Relaxed surfaces of SbSe2 (C2/m)

Miller indices refer to the conventional cell with roughly a = 16.3 Å, b = 4.1 Å, c = 12.2 Å, beta = 125.5°. A slab's termination, or an adsorbate's site, needn't be the most stable one. Unless it was free, the lattice is the bulk crystal's, which may come from another functional.

A (31-3) slab (16 Sb and 32 Se atoms), relaxed in r2SCAN+rVV10 with the first 15 atoms held:
48
Lattice="10.1813 0 0 2.7545 11.3817 0 0 0 25.8235" pbc="T T F"
Se 8.496 8.729 10.874
Sb 2.355 8.401 11.244
Sb 6.051 9.61 12.176
Se 10.092 9.282 12.546
Sb 8.549 1.741 12.823
Se 5.783 0.93 12.907
Se 10.956 3.311 12.856
Se 3.338 10.044 13
Se 2.64 6.382 13.262
Se 2.449 1.733 13.406
Sb 4.856 3.303 13.439
Se 7.622 4.114 13.355
Se 6.068 7.144 13.716
Sb 10.108 6.816 14.086
Sb 3.623 8.025 15.018
Se 5.645 6.481 7.087
Se 10.686 3.9 7.187
Sb 3.523 4.952 7.333
Se 2.309 7.191 7.527
Se 7.499 9.537 7.509
Se 7.146 4.742 7.642
Sb 10.002 6.295 7.79
Se 10.89 10.055 8.071
Sb 5.013 9.755 8.486
Sb 8.719 10.884 9.277
Se 12.462 10.743 9.701
Sb 10.899 3.209 9.838
Se 8.271 2.439 9.93
Se 3.36 4.81 9.985
Se 2.96 0.166 10.184
Sb 7.177 4.745 10.347
Se 4.951 3.111 10.432
Se 10.113 5.661 10.384
Se 5.135 7.902 10.404
Se 7.678 7.829 15.307
Sb 5.935 0.294 15.526
Se 8.657 1.769 15.583
Se 11.043 8.56 15.817
Se 6.167 10.744 15.908
Sb 2.189 1.598 16.074
Se 5.188 2.68 16.09
Se 10.378 4.925 16.121
Se 0.028 0.099 16.21
Se 3.712 5.733 16.565
Sb 7.37 5.8 17.043
Sb 11.121 6.709 17.768
Se 5.187 6.738 18.122
Se 8.69 7.139 18.756

A (51-2) slab (20 Sb and 40 Se atoms), relaxed in r2SCAN+rVV10 with the first 21 atoms held:
60
Lattice="10.2063 0 0 2.904 12.6945 0 0 0 27.0684" pbc="T T F"
Sb 7.898 7.657 12.223
Sb 10.004 1.665 12.287
Se 1.735 3.832 12.304
Se 7.935 4.782 12.433
Se 7.112 10.417 12.391
Se 11.541 11.847 12.504
Se 1.895 0.397 13.148
Se 5.501 7.462 13.219
Se 6.324 1.827 13.26
Se 11.701 8.412 13.348
Sb 5.538 4.587 13.429
Sb 3.432 10.579 13.365
Sb 10.811 4.726 14.828
Se 2.542 6.893 14.845
Sb 8.705 10.718 14.765
Se 5.015 0.784 14.933
Se 9.444 2.214 15.046
Se 8.742 7.843 14.974
Se 2.703 3.458 15.689
Se 7.131 4.888 15.802
Se 6.309 10.523 15.761
Se 6.061 4.456 7.083
Se 9.285 11.385 7.149
Sb 6.281 1.824 7.288
Se 9.782 5.693 7.471
Sb 10.829 8.081 7.562
Se 3.034 7.095 8.029
Se 7.675 8.443 8.012
Se 3.839 1.475 8.1
Se 9.985 2.39 8.301
Sb 7.147 11.051 8.358
Sb 1.568 4.413 8.509
Sb 7.056 4.731 9.465
Se 0.833 0.828 9.746
Se 6.4 7.426 9.741
Se 7.059 1.742 9.847
Sb 12.016 11.401 9.895
Se 10.693 8.748 10.122
Se 3.976 10.097 10.484
Sb 4.571 1.707 10.7
Se 4.683 4.48 10.65
Sb 2.816 7.595 10.654
Se 8.397 11.495 10.72
Se 10.897 5.363 10.84
Se 12.533 11.441 15.81
Sb 1.283 0.906 15.976
Sb 6.377 7.506 16.065
Sb 11.772 7.863 17.141
Sb 6.423 1.267 17.2
Se 3.385 9.88 17.241
Se 5.811 3.841 17.488
Se 10.289 5.248 17.539
Se 9.569 10.92 17.456
Sb 2.362 4.263 18.211
Se 3.525 6.649 18.268
Sb 7.236 10.262 18.286
Se 0.709 1.563 18.546
Se 7.485 7.744 18.5
Se 2.577 0.168 19.005
Se 4.646 1.32 19.195

A (31-1) slab (16 Sb and 32 Se atoms), relaxed in r2SCAN+rVV10 with the first 17 atoms held:
48
Lattice="10.1813 0 0 -2.1017 9.9876 0 0 0 26.8662" pbc="T T F"
Se 4.909 1.488 11.438
Se 8.337 2.374 11.378
Se 2.766 7.373 11.805
Se 6.1 6.429 11.852
Sb 0 6.753 12.336
Sb 3.692 5.119 12.719
Se 0.926 4.499 13.25
Se 7.774 5.444 13.203
Se 0.885 0.396 13.617
Se 5.537 9.499 13.677
Sb 4.926 0.337 14.107
Sb 8.622 1.862 14.186
Se 5.909 2.688 14.616
Se 2.481 1.802 14.677
Se 0.338 7.687 15.044
Se 3.671 6.743 15.09
Sb 7.753 7.067 15.575
Se 0.188 8.899 7.134
Se 3.608 9.676 7.23
Sb 7.91 9.686 7.77
Sb 3.537 1 7.874
Se 7.192 1.228 8.248
Se 0.533 2.14 8.169
Se 5.174 7.002 8.476
Se 8.492 6.156 8.608
Sb 2.641 6.513 9.234
Sb 6.332 4.992 9.572
Se -0.051 5.211 10.015
Se 3.327 4.184 10.069
Se 3.336 0.08 10.373
Se 8.011 9.251 10.382
Sb 7.3 0.081 10.715
Sb 0.77 1.743 10.844
Sb 1.32 5.503 16.086
Se 5.3 5.692 16.432
Se 8.661 4.783 16.515
Se 8.75 0.729 16.737
Se 3.144 9.759 16.822
Sb 2.302 0.819 17.17
Sb 5.996 2.169 17.284
Se 0.105 2.165 17.828
Se 3.525 2.911 17.962
Se 8.047 7.999 18.215
Se 1.373 7.068 18.31
Sb 5.05 7.009 18.784
Sb 8.773 5.703 19.03
Se 2.864 5.878 19.696
Se 6.302 5.036 19.812

A (010) slab (24 Sb and 48 Se atoms), relaxed in r2SCAN+rVV10:
72
Lattice="12.1881 0 0 2.7463 13.3101 0 0 0 24.4292" pbc="T T F"
Se 1.637 5.519 6.825
Se 13.298 7.792 6.825
Se 8.776 2.287 6.903
Se 5.239 3.878 6.927
Se 9.695 9.432 6.927
Se 6.159 11.023 6.903
Se 8.556 6.211 6.976
Se 6.379 7.099 6.976
Sb 11.276 2.503 7.348
Sb 3.658 10.807 7.348
Sb 4.136 1.638 7.451
Sb 10.798 11.673 7.451
Sb 3.556 5.173 8.601
Sb 11.379 8.137 8.601
Sb 8.237 4.223 8.658
Sb 6.697 9.087 8.658
Se 11.084 0.436 9.01
Se 2.376 2.814 8.971
Se 10.871 4.472 8.993
Se 4.063 8.838 8.993
Se 12.559 10.496 8.971
Se 3.851 12.874 9.01
Se 6.028 1.177 9.25
Se 8.907 12.133 9.25
Se 1.554 5.489 11.019
Se 13.38 7.821 11.019
Se 8.784 2.154 11.244
Se 5.207 3.839 11.222
Se 8.567 6.207 11.182
Se 6.368 7.103 11.182
Se 9.727 9.471 11.222
Se 6.151 11.156 11.244
Sb 11.352 2.501 11.497
Sb 3.582 10.809 11.497
Sb 3.972 1.575 11.56
Sb 10.963 11.736 11.56
Sb 8.303 4.154 12.932
Sb 3.496 5.081 12.869
Sb 11.439 8.23 12.869
Sb 6.631 9.156 12.932
Se 11.088 0.448 13.248
Se 2.26 2.816 13.208
Se 10.872 4.501 13.185
Se 4.063 8.81 13.185
Se 12.674 10.494 13.208
Se 3.846 12.862 13.248
Se 5.913 1.166 13.41
Se 9.021 12.144 13.41
Se 1.44 5.478 15.179
Se 13.495 7.832 15.179
Se 8.784 2.183 15.436
Se 8.572 6.219 15.419
Se 6.363 7.091 15.419
Se 6.15 11.127 15.436
Se 5.091 3.841 15.458
Se 9.843 9.469 15.458
Sb 3.912 1.482 15.829
Sb 11.418 2.432 15.771
Sb 3.517 10.878 15.771
Sb 11.023 11.828 15.829
Sb 3.331 5.018 16.978
Sb 11.603 8.293 16.978
Sb 8.379 4.152 17.081
Sb 6.555 9.158 17.081
Se 11.099 0.444 17.453
Se 2.228 2.777 17.502
Se 10.88 4.368 17.526
Se 4.055 8.942 17.526
Se 12.707 10.533 17.502
Se 3.835 12.866 17.453
Se 5.83 1.137 17.604
Se 9.104 12.174 17.604

A (31-2) slab (16 Sb and 32 Se atoms), relaxed in r2SCAN+rVV10 with the first 24 atoms held:
48
Lattice="10.1813 0 0 0.3264 10.2011 0 0 0 25.6907" pbc="T T F"
Se 7.965 6.289 10.311
Se 1.211 7.147 10.534
Se 6.1 3.226 10.776
Se 2.766 4.137 11.031
Sb 5.252 6.935 10.981
Sb 3.692 1.709 11.182
Sb 10.181 3.381 11.338
Se 0.926 0.954 11.489
Sb 8.948 8.356 11.539
Se 7.774 1.864 11.744
Se 2.807 8.144 11.986
Se 6.235 9.003 12.21
Se 5.537 5.559 13.481
Se 8.965 6.417 13.705
Se 3.671 2.496 13.946
Se 0.338 3.407 14.202
Sb 2.824 6.205 14.151
Sb 1.264 0.979 14.353
Sb 7.753 2.651 14.509
Se 8.68 0.223 14.659
Sb 6.52 7.626 14.71
Se 5.346 1.134 14.915
Se 0.379 7.414 15.156
Se 3.807 8.273 15.38
Se 10.364 7.037 7.106
Se 3.584 7.751 7.483
Se 8.478 4.018 7.642
Se 5.159 4.854 7.795
Sb 7.879 7.544 7.946
Sb 6.312 2.598 8.169
Sb 2.622 4.116 8.327
Se 3.333 1.654 8.399
Sb 1.392 8.843 8.439
Se 10.104 2.631 8.641
Se 5.134 8.815 8.919
Se 8.608 9.702 9.119
Se 3.164 4.86 16.571
Se 6.638 5.746 16.772
Se 1.341 1.729 17.049
Se 8.113 2.706 17.292
Sb 0.198 5.718 17.252
Sb 8.823 0.245 17.364
Sb 5.133 1.762 17.521
Sb 3.893 7.018 17.745
Se 6.613 9.707 17.896
Se 2.967 0.342 18.049
Se 8.188 6.81 18.208
Se 1.408 7.525 18.585

A (51-3) slab (20 Sb and 40 Se atoms), relaxed in r2SCAN+rVV10 with the first 20 atoms held:
60
Lattice="10.2063 0 0 -1.133 12.973 0 0 0 27.0828" pbc="T T F"
Se 4.705 6.866 11.578
Se 1.464 8.662 11.597
Sb 2.308 5.929 11.969
Se 7.022 1.717 12.132
Sb 7.582 4.531 12.114
Se 3.902 3.544 12.151
Se 8.711 7.183 12.482
Se 6.857 11.45 13.179
Sb 9.12 1.129 13.547
Se 2.593 2.116 13.51
Se 9.679 3.942 13.53
Sb 3.054 12.704 13.692
Se 3.898 9.971 14.065
Se 0.657 11.767 14.084
Sb 1.501 9.035 14.456
Se 6.215 4.823 14.619
Se 3.094 6.65 14.638
Sb 6.774 7.636 14.601
Se 7.904 10.289 14.969
Se 7.183 1.582 15.666
Se 4.398 10.661 7.088
Se 7.212 8.37 7.2
Sb 7.101 10.943 7.345
Se 8.227 5.348 8.267
Se 3.317 9.069 8.431
Se -0.397 10.783 8.39
Sb 9.284 7.86 8.659
Se 5.435 3.692 8.923
Sb 4.708 6.332 8.937
Se 2.234 5.661 9.163
Se 4.636 0.515 9.709
Sb 3.188 2.745 9.699
Sb 8.196 1.581 9.759
Se 9.388 4.09 9.9
Se 6.517 11.497 9.856
Se 7.662 8.356 10.721
Sb 8.945 11.101 10.804
Se 0.207 0.914 10.94
Sb 3.799 9.688 11.049
Se 2.228 12.028 11.063
Se 1.794 5.277 16.046
Se 8.957 7.11 15.952
Sb 8.248 4.181 16.134
Sb 3.468 2.785 16.545
Se 0.933 2.037 16.616
Se 4.167 0.099 16.678
Sb 0.668 12.053 16.773
Sb 6.158 10.82 16.915
Se 5.548 7.763 17.096
Se 2.205 9.725 17.141
Se 8.398 0.221 17.186
Se 6.726 4.62 18.302
Sb 7.832 7.549 18.316
Sb 2.522 6.047 18.49
Se 0.954 8.339 18.584
Se 8.023 10.249 18.554
Se 3.324 3.244 19.112
Sb 0.536 2.663 19.225
Se 0.196 5.194 19.22
Se 7.942 2.895 19.386

A (51-4) slab (20 Sb and 40 Se atoms), relaxed in r2SCAN+rVV10 with the first 22 atoms held:
60
Lattice="11.7103 0 0 -4.5059 12.218 0 0 0 26.1391" pbc="T T F"
Se 9 3.394 10.92
Sb 1.308 3.192 11.253
Se 5.976 6.981 11.265
Se 3.397 4.734 11.431
Se 3.401 1.283 11.743
Sb 6.257 9.796 11.93
Se 10.547 0.434 12.095
Se 6.824 0.317 12.392
Sb 6.608 3.172 12.556
Se -2.246 11.685 12.743
Se -2.242 8.234 13.056
Se 6.889 5.988 13.221
Sb -0.153 9.777 13.233
Sb -0.803 5.786 13.555
Se 3.865 9.575 13.566
Se 1.286 7.328 13.732
Se 1.29 3.877 14.045
Sb 8.652 0.172 14.232
Se 8.436 3.028 14.396
Se 4.713 2.911 14.693
Sb 4.497 5.766 14.857
Se 0.149 2.061 15.045
Se 6.351 6.745 7.377
Se 4.285 7.881 7.352
Se 2.396 6.683 8.099
Sb 6.184 10.591 8.176
Se 10.723 0.893 8.362
Se 1.9 2.988 8.513
Se 5.471 1.955 8.94
Sb 4.105 4.236 8.857
Se 7.851 4.264 9.016
Sb 3.419 0.433 9.2
Sb 7.978 6.861 9.516
Se 0.942 10.92 9.513
Se -3.635 9.975 9.798
Se 4.388 9.982 10.123
Sb 8.737 0.729 10.241
Se -0.164 9.067 10.462
Se -0.085 5.637 10.684
Sb 1.956 7.242 10.827
Se 7.37 10.902 15.357
Se 4.797 8.619 15.525
Sb -2.813 8.293 15.674
Sb 2.367 0.108 15.779
Se 1.788 12.109 15.914
Se -0.836 9.876 16.109
Se -0.817 6.395 16.326
Sb 6.339 2.578 16.715
Se 2.57 5.462 16.846
Se 6.274 5.641 16.783
Sb 2.63 8.577 17.185
Se 9.731 4.597 17.341
Sb 0.049 2.886 17.574
Se 9.764 1.221 17.748
Se 2.816 11.151 17.836
Sb 6.579 11.219 17.901
Se 1.619 0.19 18.37
Se 4.371 2.439 18.362
Sb 4.384 5.224 18.633
Se 4.092 8.131 19.135

A (310) slab (16 Sb and 32 Se atoms), relaxed in r2SCAN+rVV10 with the first 22 atoms held:
48
Lattice="10.1813 0 0 -4.5299 10.7987 0 0 0 25.5047" pbc="T T F"
Se 3.671 10.114 10.463
Sb -2.428 10.569 10.827
Se 0.885 3.618 10.96
Sb -1.56 5.187 11.064
Se 5.909 6.104 11.227
Se 7.639 2.792 11.283
Sb 4.926 3.709 11.446
Se 2.481 5.277 11.55
Sb 1.264 9.125 11.682
Se 5.346 9.58 12.047
Se -1.502 8.693 12.375
Se 2.439 1.473 13.13
Se 5.773 0.586 13.458
Sb -0.327 1.041 13.822
Se -1.543 4.889 13.955
Sb 6.193 6.457 14.059
Se 3.48 7.374 14.222
Se 5.21 4.062 14.278
Sb 2.497 4.979 14.441
Se 0.053 6.548 14.545
Sb -1.164 10.395 14.677
Se 7.447 0.052 15.042
Se 2.679 9.691 7.039
Se 6.13 8.979 7.444
Sb 0.183 9.336 7.975
Se 3.276 2.297 8.114
Se -0.162 1.555 8.229
Sb 1.068 3.773 8.298
Se -1.844 4.939 8.308
Sb 7.538 2.53 8.577
Sb 3.949 8.133 8.613
Se 4.78 4.043 8.666
Se -2.535 8.369 9.141
Se 0.91 7.399 9.459
Se 4.902 0.205 10.085
Se -3.965 9.961 15.419
Se 0.028 2.767 16.045
Se 3.473 1.797 16.364
Se 6.339 6.123 16.838
Sb 7.17 2.033 16.892
Sb 3.581 7.636 16.928
Se 2.782 5.227 17.197
Sb -0.131 6.393 17.207
Se 1.099 8.611 17.275
Se -2.338 7.869 17.391
Sb 0.755 0.83 17.529
Se 4.989 1.187 18.061
Se 8.44 0.475 18.466

A (51-2) slab (28 Sb and 56 Se atoms), relaxed in r2SCAN+rVV10:
84
Lattice="10.2063 0 0 2.904 12.6945 0 0 0 30.7349" pbc="T T F"
Se 6.417 3.991 7.009
Se 7.059 8.224 7.147
Se 2.601 10.674 7.175
Se 9.908 5.487 7.309
Sb 11.524 8.404 7.34
Se 8.547 10.054 7.29
Sb 6.701 1.462 7.373
Se 4.128 1.101 7.824
Se 3.294 6.892 8.07
Se 10.195 2.207 8.241
Sb 1.687 4.35 8.474
Sb 6.797 11.357 8.728
Sb 7.964 4.684 9.013
Se 6.851 7.126 9.204
Sb 12.217 11.272 9.651
Se 0.936 0.666 9.778
Se 7.201 1.46 9.904
Se 10.786 8.606 9.867
Se 4.996 4.51 10.515
Sb 2.805 7.494 10.747
Se 4.028 9.973 10.715
Se 11.022 5.207 10.835
Se 8.431 11.573 10.829
Sb 4.79 1.873 10.875
Se 1.818 3.659 12.326
Sb 9.957 1.584 12.352
Sb 8.12 7.523 12.442
Se 7.138 10.385 12.448
Se 8.063 4.809 12.615
Se 11.474 11.866 12.694
Se 6.355 1.865 13.091
Sb 5.522 4.742 13.132
Se 5.594 7.481 13.059
Se 1.845 0.31 13.213
Se 11.655 8.327 13.215
Sb 3.321 10.531 13.463
Sb 8.671 10.917 14.692
Se 5.068 0.853 14.798
Sb 10.846 4.717 14.812
Se 2.592 6.92 14.755
Se 9.426 2.266 15.045
Se 8.769 7.802 15.004
Se 2.721 3.406 15.689
Se 6.281 10.564 15.731
Sb 1.3 0.954 15.923
Se 7.079 4.818 15.937
Sb 6.38 7.449 16.043
Se 12.459 11.446 15.98
Sb 11.73 7.835 17.272
Se 10.302 5.362 17.522
Se 3.396 10.039 17.52
Sb 6.625 0.929 17.603
Se 5.792 3.807 17.644
Se 9.456 10.885 17.676
Se 3.576 6.5 18.041
Se 4.084 0.863 18.12
Se 7.912 7.981 18.286
Sb 6.931 10.843 18.293
Se 10.329 2.013 18.409
Sb 2.19 4.088 18.383
Se 1.125 0.465 19.9
Sb 7.356 3.799 19.86
Se 6.62 6.793 19.906
Se 11.023 8.393 20.02
Sb 12.245 10.872 19.988
Se 7.151 1.162 20.22
Se 4.946 4.212 20.831
Se 4.264 9.76 20.868
Se 11.211 5.006 20.956
Sb 2.834 7.094 21.084
Se 8.2 11.24 21.531
Sb 4.183 0.988 21.722
Sb 8.254 7.009 22.007
Sb 10.46 1.322 22.261
Se 1.952 3.465 22.494
Se 11.757 11.474 22.664
Se 8.019 4.57 22.911
Se 2.239 0.185 23.426
Sb 5.445 4.21 23.362
Se 6.504 8.312 23.445
Sb 3.527 9.962 23.395
Se 2.243 7.692 23.56
Se 7.991 10.142 23.588
Se 5.729 1.68 23.726

A (401) slab (32 Sb and 64 Se atoms), relaxed in r2SCAN+rVV10 with the first 44 atoms held:
96
Lattice="8.1194 0 0 2.0298 29.8486 0 0 0 25.1518" pbc="T T F"
Se 4.06 16.069 10.717
Se 8.119 16.069 10.717
Sb 4.06 22.378 10.749
Sb 8.119 22.378 10.749
Sb 4.06 27.26 10.925
Sb 8.119 27.26 10.925
Se 4.06 6.97 11.038
Se 8.119 6.97 11.038
Se 2.03 29.294 10.968
Se 6.09 29.294 10.968
Se 4.06 4.621 11.397
Se 8.119 4.621 11.397
Se 4.06 12.145 11.466
Se 8.119 12.145 11.466
Sb 2.03 14.18 11.509
Sb 6.09 14.18 11.509
Sb 2.03 19.062 11.685
Sb 6.09 19.062 11.685
Se 2.03 25.37 11.717
Se 6.09 25.37 11.717
Se 2.03 1.97 12.575
Se 6.09 1.97 12.575
Se 2.03 21.502 12.577
Se 6.09 21.502 12.577
Se 4.06 27.95 13.435
Se 8.119 27.95 13.435
Sb 2.03 4.41 13.466
Sb 6.09 4.41 13.466
Sb 2.03 9.292 13.643
Sb 6.09 9.292 13.643
Se 4.06 11.327 13.686
Se 8.119 11.327 13.686
Se 4.06 18.851 13.755
Se 8.119 18.851 13.755
Se 4.06 16.502 14.114
Se 8.119 16.502 14.114
Se 4.06 24.027 14.183
Se 8.119 24.027 14.183
Sb 2.03 26.061 14.226
Sb 6.09 26.061 14.226
Sb 4.06 1.095 14.403
Sb 8.119 1.095 14.403
Se 4.06 7.403 14.435
Se 8.119 7.403 14.435
Se 8.103 7.501 7.122
Se 4.064 7.898 7.085
Se 9.461 24.535 7.713
Se 1.847 3.221 7.759
Se 5.897 3.232 7.773
Se 2.023 17.674 7.914
Se 6.094 17.671 7.913
Sb 8.12 15.939 8.123
Sb 4.057 16.001 8.096
Sb 4.05 10.175 8.278
Se 7.25 24.914 8.52
Se 2.006 22.489 8.647
Se 6.312 22.756 8.605
Se 5.703 29.617 8.65
Se 9.758 29.633 8.652
Sb 8.117 11.848 8.821
Sb 1.895 7.065 8.867
Sb 6.191 7.085 8.873
Se 2.088 13.532 8.946
Se 6.03 13.534 8.946
Sb 3.837 2.322 9.227
Sb 7.904 2.338 9.228
Se 2.05 9.534 9.84
Se 6.051 9.551 9.847
Se 4.087 19.972 9.822
Se 8.129 19.895 9.919
Se 4.059 3.557 15.245
Se 8.121 3.491 15.337
Se 6.056 13.938 15.273
Se 2.049 13.952 15.278
Sb 4.305 21.155 15.939
Sb 8.369 21.158 15.958
Se 2.087 9.943 16.206
Se 6.03 9.942 16.207
Sb 8.117 11.624 16.327
Sb 1.903 16.406 16.289
Sb 6.222 16.383 16.294
Se 4.435 23.722 16.505
Se 8.494 23.715 16.506
Se 2.237 0.746 16.558
Se 5.905 0.78 16.557
Sb 4.051 13.286 16.823
Se 4.881 28.377 16.835
Se 7.368 28.419 16.933
Sb 8.118 7.541 17.03
Sb 4.058 7.466 17.058
Se 2.019 5.802 17.236
Se 6.098 5.801 17.235
Se 2.254 20.287 17.427
Se 6.304 20.272 17.413
Se 4.055 15.558 18.042
Se 8.112 15.876 18.032

A (401) slab (32 Sb and 64 Se atoms), relaxed in r2SCAN+rVV10 with the first 44 atoms held:
96
Lattice="8.1194 0 0 2.0298 29.8486 0 0 0 25.1518" pbc="T T F"
Se 4.06 16.069 10.717
Se 8.119 16.069 10.717
Sb 4.06 22.378 10.749
Sb 8.119 22.378 10.749
Sb 4.06 27.26 10.925
Sb 8.119 27.26 10.925
Se 4.06 6.97 11.038
Se 8.119 6.97 11.038
Se 2.03 29.294 10.968
Se 6.09 29.294 10.968
Se 4.06 4.621 11.397
Se 8.119 4.621 11.397
Se 4.06 12.145 11.466
Se 8.119 12.145 11.466
Sb 2.03 14.18 11.509
Sb 6.09 14.18 11.509
Sb 2.03 19.062 11.685
Sb 6.09 19.062 11.685
Se 2.03 25.37 11.717
Se 6.09 25.37 11.717
Se 2.03 1.97 12.575
Se 6.09 1.97 12.575
Se 2.03 21.502 12.577
Se 6.09 21.502 12.577
Se 4.06 27.95 13.435
Se 8.119 27.95 13.435
Sb 2.03 4.41 13.466
Sb 6.09 4.41 13.466
Sb 2.03 9.292 13.643
Sb 6.09 9.292 13.643
Se 4.06 11.327 13.686
Se 8.119 11.327 13.686
Se 4.06 18.851 13.755
Se 8.119 18.851 13.755
Se 4.06 16.502 14.114
Se 8.119 16.502 14.114
Se 4.06 24.027 14.183
Se 8.119 24.027 14.183
Sb 2.03 26.061 14.226
Sb 6.09 26.061 14.226
Sb 4.06 1.095 14.403
Sb 8.119 1.095 14.403
Se 4.06 7.403 14.435
Se 8.119 7.403 14.435
Se 8.118 7.535 7.119
Se 4.06 7.878 7.083
Se 2.021 3.214 7.725
Se 6.071 3.218 7.727
Se 2.027 17.67 7.908
Se 6.093 17.67 7.909
Sb 8.119 15.927 8.122
Sb 4.06 16.003 8.089
Se 6.812 24.87 8.175
Sb 4.059 10.165 8.261
Se 9.283 24.939 8.341
Se 1.809 22.726 8.577
Se 6.243 22.666 8.6
Se 6.064 29.608 8.619
Se 10.114 29.621 8.618
Sb 8.119 11.822 8.813
Sb 1.906 7.07 8.869
Sb 6.211 7.071 8.87
Se 2.082 13.517 8.951
Se 6.038 13.517 8.951
Sb 4.044 2.32 9.198
Sb 8.103 2.332 9.199
Se 2.066 9.537 9.837
Se 6.053 9.538 9.837
Se 4.056 19.98 9.816
Se 8.118 19.913 9.91
Se 4.061 3.557 15.244
Se 8.122 3.491 15.336
Se 2.062 13.938 15.304
Se 6.06 13.939 15.305
Sb 4.142 21.143 15.948
Sb 8.201 21.144 15.965
Se 2.083 9.956 16.201
Se 6.037 9.956 16.201
Sb 8.12 11.647 16.339
Sb 1.914 16.397 16.289
Sb 6.214 16.4 16.285
Se 4.199 23.706 16.53
Se 8.249 23.7 16.529
Se 2.245 0.754 16.567
Se 5.914 0.785 16.555
Se 4.888 28.385 16.831
Sb 4.06 13.297 16.869
Se 7.368 28.425 16.943
Sb 8.119 7.547 17.031
Sb 4.06 7.465 17.063
Se 2.023 5.802 17.245
Se 6.097 5.802 17.245
Se 2.103 20.256 17.43
Se 6.159 20.251 17.428
Se 8.122 15.919 18.031
Se 4.058 15.575 18.066
